Relaxed surfaces of TiSiAs (P4/nmm)

Miller indices refer to the conventional cell with roughly a = 3.5 Å, c = 7.8 Å. A slab's termination, or an adsorbate's site, needn't be the most stable one. Unless it was free, the lattice is the bulk crystal's, which may come from another functional.

A (001) slab (4 As, 4 Si and 4 Ti atoms), relaxed in RPBE:
12
Lattice="3.5015 0 0 0 3.5015 0 0 0 28.7257" pbc="T T F"
As 2.626 2.626 7.529
Ti 0.875 0.875 8.349
Si 2.626 0.875 10.424
Si 0.875 2.626 10.424
Ti 2.626 2.626 12.449
As 0.875 0.875 13.444
As 2.626 2.626 15.281
Ti 0.875 0.875 16.276
Si 2.626 0.875 18.302
Si 0.875 2.626 18.302
Ti 2.626 2.626 20.377
As 0.875 0.875 21.196

A (001) slab with Cl added as an adsorbate (16 As, 1 Cl, 16 Si and 16 Ti atoms), relaxed in RPBE with the first 24 atoms held:
49
Lattice="7.003 0 0 0 7.003 0 0 0 28.7257" pbc="T T F"
As 2.626 2.626 6.279
As 6.128 2.626 6.279
As 2.626 6.128 6.279
As 6.128 6.128 6.279
Ti 0.875 0.875 7.099
Ti 4.377 0.875 7.099
Ti 0.875 4.377 7.099
Ti 4.377 4.377 7.099
Si 2.626 0.875 9.174
Si 6.128 0.875 9.174
Si 0.875 2.626 9.174
Si 4.377 2.626 9.174
Si 2.626 4.377 9.174
Si 6.128 4.377 9.174
Si 0.875 6.128 9.174
Si 4.377 6.128 9.174
Ti 2.626 2.626 11.199
Ti 6.128 2.626 11.199
Ti 2.626 6.128 11.199
Ti 6.128 6.128 11.199
As 0.875 0.875 12.194
As 4.377 0.875 12.194
As 0.875 4.377 12.194
As 4.377 4.377 12.194
As 2.628 2.628 14.044
As 6.125 2.628 14.044
As 2.628 6.125 14.044
As 6.125 6.125 14.044
Ti 0.875 0.875 15.024
Ti 4.377 0.875 15.041
Ti 0.875 4.377 15.041
Ti 4.377 4.377 15.028
Si 2.615 0.875 17.063
Si 6.139 0.875 17.063
Si 0.875 2.615 17.063
Si 4.377 2.631 17.063
Si 2.631 4.377 17.063
Si 6.122 4.377 17.063
Si 0.875 6.139 17.063
Si 4.377 6.122 17.063
Ti 2.642 2.642 19.139
Ti 6.112 2.642 19.139
Ti 2.642 6.112 19.139
Ti 6.112 6.112 19.139
As 4.377 0.875 19.893
As 0.875 4.377 19.893
As 0.875 0.875 20.059
As 4.377 4.377 20.051
Cl 0.875 0.875 22.321

A (001) slab with Cl added as an adsorbate (16 As, 1 Cl, 16 Si and 16 Ti atoms), relaxed in RPBE with the first 24 atoms held:
49
Lattice="7.003 0 0 0 7.003 0 0 0 28.7257" pbc="T T F"
As 2.626 2.626 6.279
As 6.128 2.626 6.279
As 2.626 6.128 6.279
As 6.128 6.128 6.279
Ti 0.875 0.875 7.099
Ti 4.377 0.875 7.099
Ti 0.875 4.377 7.099
Ti 4.377 4.377 7.099
Si 2.626 0.875 9.174
Si 6.128 0.875 9.174
Si 0.875 2.626 9.174
Si 4.377 2.626 9.174
Si 2.626 4.377 9.174
Si 6.128 4.377 9.174
Si 0.875 6.128 9.174
Si 4.377 6.128 9.174
Ti 2.626 2.626 11.199
Ti 6.128 2.626 11.199
Ti 2.626 6.128 11.199
Ti 6.128 6.128 11.199
As 0.875 0.875 12.194
As 4.377 0.875 12.194
As 0.875 4.377 12.194
As 4.377 4.377 12.194
As 2.626 2.626 14.044
As 6.128 2.626 14.046
As 2.626 6.128 14.048
As 6.127 6.128 14.044
Ti 0.875 0.876 15.032
Ti 4.377 0.876 15.032
Ti 0.875 4.377 15.032
Ti 4.377 4.376 15.032
Si 2.626 0.878 17.046
Si 2.626 4.375 17.046
Si 0.873 6.128 17.046
Si 4.379 6.128 17.046
Si 6.128 0.879 17.059
Si 0.871 2.626 17.058
Si 4.381 2.626 17.059
Si 6.128 4.373 17.059
Ti 2.627 2.626 19.116
Ti 2.627 6.128 19.13
Ti 6.127 6.128 19.116
Ti 6.128 2.626 19.208
As 0.892 0.859 19.875
As 4.361 0.859 19.88
As 0.892 4.393 19.875
As 4.361 4.393 19.88
Cl 6.136 2.626 21.807
